Relaxed structures: Fm-3m NaBr(100) on I4mm Pb2ZrTiO6(110) [perovskite (100)]

2 cells of NaBr(100) on 1 of Pb2ZrTiO6(110), with [010] along [1-11]; the film is strained by −0.5% and −3.5% in the plane and +0.9% along its normal. The learned potential PET-MAD placed the film on the substrate, for up to three pairs of terminations. DFT then relaxed up to 6 Å on each side of the interface, with the rest of the substrate held and the rest of the film rigid, and the same atoms of each slab alone.

The interface (14 Br, 14 Na, 30 O, 10 Pb, 5 Ti and 5 Zr atoms), relaxed in r2SCAN+rVV10:
78
Lattice="5.7721 0 0 -0.1768 5.7694 0 0 0 51.84" pbc="T T F"
O 4.802 1.566 6.644
Pb 1.296 1.428 6.672
Pb 4.099 3.857 6.741
O 1.721 3.697 6.773
O -0.025 5.158 8.533
Zr 4.497 1.128 8.639
Ti 1.474 4.089 8.594
O 2.815 5.531 8.562
O 0.628 2.261 8.738
O 3.434 2.859 8.696
O 1.743 3.914 10.605
O 4.721 1.11 10.727
Pb 4.184 4.095 10.699
Pb 1.434 1.331 10.754
Ti 4.495 1.239 12.684
O 0.276 2.449 12.684
O 3.178 2.515 12.684
Zr 1.508 4.136 12.684
O 3.156 5.418 12.684
O 0.105 5.496 12.684
O 4.691 1.049 14.634
Pb 1.448 1.395 14.693
Pb 4.246 4.279 14.693
O 1.716 3.934 14.752
Zr 4.482 1.251 16.703
O 0.358 2.534 16.703
O 3.08 2.611 16.703
Ti 1.52 4.124 16.703
O 3.074 5.334 16.703
O 0.204 5.4 16.703
Pb 1.448 1.395 18.712
O 1.716 3.934 18.653
Pb 4.246 4.279 18.712
O 4.691 1.049 18.771
Ti 4.49 1.252 20.708
O 0.27 2.449 20.717
O 3.184 2.514 20.698
Zr 1.51 4.135 20.705
O 3.158 5.417 20.701
O 0.102 5.481 20.741
O 4.645 1.05 22.678
Pb 4.288 4.302 22.739
Pb 1.457 1.389 22.821
O 1.737 3.942 22.781
Ti 1.53 4.14 24.645
Zr 4.479 1.246 24.701
O 0.269 2.626 24.678
O 3.102 5.295 24.723
O 0.271 5.464 24.684
O 3.008 2.528 24.796
Na 1.659 1.254 26.621
Na 4.392 4.077 26.607
Br 4.593 1.157 27.442
Br 1.54 4.096 27.355
Br 1.668 1.196 30.233
Br 4.457 4.074 30.235
Na 1.572 4.081 30.345
Na 4.553 1.191 30.401
Na 1.664 1.193 33.27
Br 4.55 1.193 33.27
Br 1.575 4.078 33.27
Na 4.461 4.078 33.27
Br 1.664 1.193 36.243
Na 4.55 1.193 36.243
Na 1.575 4.078 36.243
Br 4.461 4.078 36.243
Na 1.664 1.193 39.216
Br 4.55 1.193 39.216
Br 1.575 4.078 39.216
Na 4.461 4.078 39.216
Br 1.669 1.194 42.169
Na 4.56 1.198 42.207
Na 1.585 4.082 42.207
Br 4.466 4.078 42.169
Na 1.669 1.194 45.086
Na 4.466 4.079 45.086
Br 4.555 1.192 45.229
Br 1.58 4.077 45.229

The strained slab of Fm-3m NaBr(100) alone (14 Br and 14 Na atoms), relaxed in r2SCAN+rVV10:
28
Lattice="5.7721 0 0 -0.1768 5.7694 0 0 0 32" pbc="T T F"
Br 4.559 1.197 7.018
Br 1.585 4.082 7.019
Na 1.673 1.199 7.164
Na 4.471 4.084 7.164
Na 4.555 1.197 10.025
Na 1.581 4.082 10.027
Br 1.669 1.196 10.073
Br 4.467 4.08 10.072
Na 1.664 1.196 13.023
Br 4.55 1.196 13.023
Br 1.576 4.08 13.023
Na 4.462 4.08 13.023
Br 1.664 1.196 15.996
Na 4.55 1.196 15.996
Na 1.576 4.08 15.996
Br 4.462 4.08 15.996
Na 1.664 1.196 18.969
Br 4.55 1.196 18.969
Br 1.576 4.08 18.969
Na 4.462 4.08 18.969
Br 1.669 1.196 21.922
Br 4.467 4.081 21.922
Na 4.561 1.2 21.961
Na 1.586 4.085 21.961
Na 1.67 1.196 24.839
Na 4.467 4.081 24.839
Br 4.556 1.194 24.982
Br 1.581 4.079 24.982

The interface (14 Br, 14 Na, 30 O, 10 Pb, 5 Ti and 5 Zr atoms), relaxed in r2SCAN+rVV10:
78
Lattice="5.7721 0 0 -0.1768 5.7694 0 0 0 51.84" pbc="T T F"
O 0.216 2.483 6.509
O 3.113 5.479 6.517
O 3.178 2.519 6.596
Zr 1.514 4.131 6.592
O 0.097 5.491 6.573
Ti 4.5 1.241 6.692
Pb 1.519 1.359 8.385
Pb 4.305 4.229 8.36
O 4.66 1.079 8.488
O 1.671 3.965 8.54
O 3.076 2.591 10.52
O 0.221 5.396 10.543
Zr 4.483 1.246 10.569
O 0.354 2.541 10.558
Ti 1.515 4.126 10.56
O 3.079 5.32 10.554
Pb 1.448 1.395 12.544
O 1.716 3.934 12.485
Pb 4.246 4.279 12.544
O 4.691 1.049 12.603
Ti 4.495 1.239 14.553
O 0.276 2.449 14.553
O 3.178 2.515 14.553
Zr 1.508 4.136 14.553
O 3.156 5.418 14.553
O 0.105 5.496 14.553
O 4.691 1.049 16.503
Pb 1.448 1.395 16.562
O 1.716 3.934 16.621
Pb 4.246 4.279 16.562
Zr 4.482 1.251 18.572
O 0.358 2.534 18.572
O 3.08 2.611 18.572
Ti 1.52 4.124 18.572
O 3.074 5.334 18.572
O 0.204 5.4 18.572
Pb 1.481 1.425 20.512
O 1.696 3.912 20.519
O 4.682 1.012 20.634
Pb 4.341 4.347 20.558
O 0.373 2.343 22.471
Ti 4.523 1.272 22.639
Zr 1.607 4.122 22.616
O 0.006 5.317 22.556
O 3.074 5.531 22.613
O 3.268 2.612 22.659
Pb 4.615 4.384 24.413
O 4.86 1.039 24.528
Pb 1.436 1.453 24.457
O 1.283 3.777 24.658
Na 1.511 4.095 27.084
Na 4.486 1.256 27.174
Br 1.591 1.22 27.542
Br 4.391 4.138 27.543
Br 4.473 1.251 30.366
Br 1.502 4.129 30.373
Na 1.587 1.245 30.482
Na 4.388 4.136 30.476
Br 1.588 1.247 33.392
Na 4.474 1.247 33.392
Na 1.5 4.132 33.392
Br 4.386 4.132 33.392
Na 1.588 1.247 36.365
Br 4.474 1.247 36.365
Br 1.5 4.132 36.365
Na 4.386 4.132 36.365
Br 1.588 1.247 39.338
Na 4.474 1.247 39.338
Na 1.5 4.132 39.338
Br 4.386 4.132 39.338
Br 4.479 1.248 42.291
Na 1.598 1.252 42.329
Br 1.505 4.132 42.291
Na 4.396 4.136 42.329
Na 4.479 1.248 45.208
Na 1.505 4.132 45.208
Br 1.593 1.246 45.351
Br 4.391 4.131 45.351
